Relaxed structures: Ibam Ba2ZnSb2(011) on R-3m RbSmO2(10-14)

1 cell of Ba2ZnSb2(011) on 2 of RbSmO2(10-14), with [100] along [1-210]; the film is strained by −0.8% and −2.5% in the plane and +1.6% along its normal. The learned potential PET-MAD placed the film on the substrate, for up to three pairs of terminations. DFT then relaxed up to 6 Å on each side of the interface, with the rest of the substrate held and the rest of the film rigid, and the same atoms of each slab alone.

The interface (16 Ba, 28 O, 14 Rb, 16 Sb, 14 Sm and 8 Zn atoms), relaxed in r2SCAN+rVV10:
96
Lattice="-7.1441 0 0 -3.572 -7.7012 0 0 0 56" pbc="T T F"
Rb -7.135 -2.181 6.58
Rb -3.563 -2.181 6.58
O -8.933 -7.422 6.832
O -5.361 -7.422 6.832
Sm -7.147 -6.059 7.072
Sm -3.575 -6.059 7.072
O -8.93 -4.484 7.177
O -5.358 -4.484 7.177
O -7.144 -5.851 9.228
O -3.572 -5.851 9.228
Sm -8.932 -4.332 9.436
Sm -5.36 -4.332 9.436
Rb -5.354 -0.586 9.45
Rb -1.782 -0.586 9.45
O -7.145 -2.87 9.72
O -3.573 -2.87 9.72
O -8.93 -4.324 11.751
O -5.358 -4.324 11.751
Rb -7.144 -6.627 11.99
Rb -3.572 -6.627 11.99
Sm -7.144 -2.777 11.99
Sm -3.572 -2.777 11.99
O -5.358 -1.229 12.23
O -1.786 -1.229 12.23
O -7.144 -2.668 14.363
O -3.572 -2.668 14.363
Rb -8.93 -4.97 14.603
Rb -5.358 -4.97 14.603
Sm -5.358 -1.12 14.603
Sm -1.786 -1.12 14.603
O -7.144 -7.273 14.842
O -3.572 -7.273 14.842
O -5.358 -1.011 16.976
O -1.786 -1.011 16.976
Sm -7.144 -7.164 17.215
Sm -3.572 -7.164 17.215
Rb -7.144 -3.314 17.215
Rb -3.572 -3.314 17.215
O -8.93 -5.616 17.455
O -5.358 -5.616 17.455
O -7.126 -7.071 19.584
O -3.593 -7.071 19.584
Rb -5.359 -1.643 19.742
Sm -5.36 -5.551 19.814
Sm -8.932 -5.578 19.877
Rb -1.788 -1.604 19.915
O -7.18 -3.98 20.087
O -3.54 -3.977 20.091
O -5.359 -5.411 22.123
O -8.933 -5.406 22.202
Sm -7.072 -3.841 22.341
Sm -3.653 -3.834 22.343
O -5.366 -2.328 22.278
Rb -3.566 -7.636 22.835
Rb -7.143 -7.626 22.87
O -1.786 -2.531 23.122
Sb -5.372 -3.712 25.526
Ba -1.795 -3.173 25.517
Zn -4.192 -5.702 26.582
Ba -5.299 -0.67 27.319
Sb -1.701 -0.276 27.356
Sb -2.411 -5.198 28.63
Ba -6.116 -4.801 28.954
Zn -3.871 -7.271 29.611
Ba -2.404 -2.069 30.345
Sb -5.935 -1.705 30.575
Sb -5.339 -6.642 31.874
Ba -8.891 -6.274 32.044
Zn -7.456 -1.055 32.782
Ba -5.317 -3.531 33.524
Sb -1.771 -3.164 33.693
Sb -6.007 -0.438 35.05
Ba -2.458 -0.073 35.222
Zn -7.465 -2.552 35.956
Ba -2.465 -5.027 36.697
Sb -6.011 -4.662 36.866
Sb -1.767 -1.939 38.225
Ba -5.319 -1.571 38.395
Zn -7.456 -4.053 39.134
Ba -5.317 -6.529 39.876
Sb -8.915 -6.162 40.044
Sb -6.007 -3.436 41.402
Ba -2.458 -3.071 41.573
Zn -7.465 -5.551 42.308
Ba -6.036 -0.324 43.048
Sb -6.011 -7.661 43.218
Sb -8.911 -4.937 44.577
Ba -5.314 -4.535 44.734
Zn -7.435 -7.056 45.498
Ba -1.616 -1.834 46.15
Sb -5.27 -1.437 46.522
Sb -6.003 -6.294 47.702
Ba -9.561 -5.967 47.882
Zn -3.313 -0.854 48.657
Ba -5.863 -3.273 49.398
Sb -2.321 -2.983 49.612

The strained slab of Ibam Ba2ZnSb2(011) alone (16 Ba, 16 Sb and 8 Zn atoms), relaxed in r2SCAN+rVV10:
40
Lattice="-7.1441 0 0 -3.572 -7.7012 0 0 0 38.4" pbc="T T F"
Sb -5.474 -3.898 7.18
Ba -1.929 -3.602 7.347
Zn -4.446 -6.016 8.112
Ba -5.373 -0.868 8.863
Sb -1.778 -0.584 9.033
Sb -9.626 -5.429 10.245
Ba -6.145 -5.017 10.617
Zn -3.924 -7.518 11.24
Ba -2.468 -2.307 12.008
Sb -5.981 -1.918 12.21
Sb -5.382 -6.871 13.514
Ba -8.934 -6.503 13.684
Zn -7.499 -1.284 14.423
Ba -5.36 -3.76 15.165
Sb -1.814 -3.394 15.333
Sb -6.05 -0.667 16.691
Ba -2.501 -0.302 16.862
Zn -7.508 -2.782 17.597
Ba -2.508 -5.256 18.337
Sb -6.054 -4.892 18.507
Sb -1.81 -2.168 19.866
Ba -5.362 -1.8 20.036
Zn -7.499 -4.282 20.775
Ba -5.36 -6.758 21.516
Sb -8.958 -6.392 21.685
Sb -6.05 -3.666 23.043
Ba -2.501 -3.3 23.214
Zn -7.508 -5.78 23.949
Ba -6.08 -0.553 24.689
Sb -2.482 -0.189 24.859
Sb -8.954 -5.166 26.218
Ba -5.357 -4.765 26.374
Zn -7.478 -7.285 27.139
Ba -1.659 -2.064 27.79
Sb -5.313 -1.667 28.163
Sb -6.046 -6.523 29.342
Ba -9.605 -6.196 29.522
Zn -3.356 -1.083 30.298
Ba -5.906 -3.502 31.039
Sb -2.364 -3.212 31.253
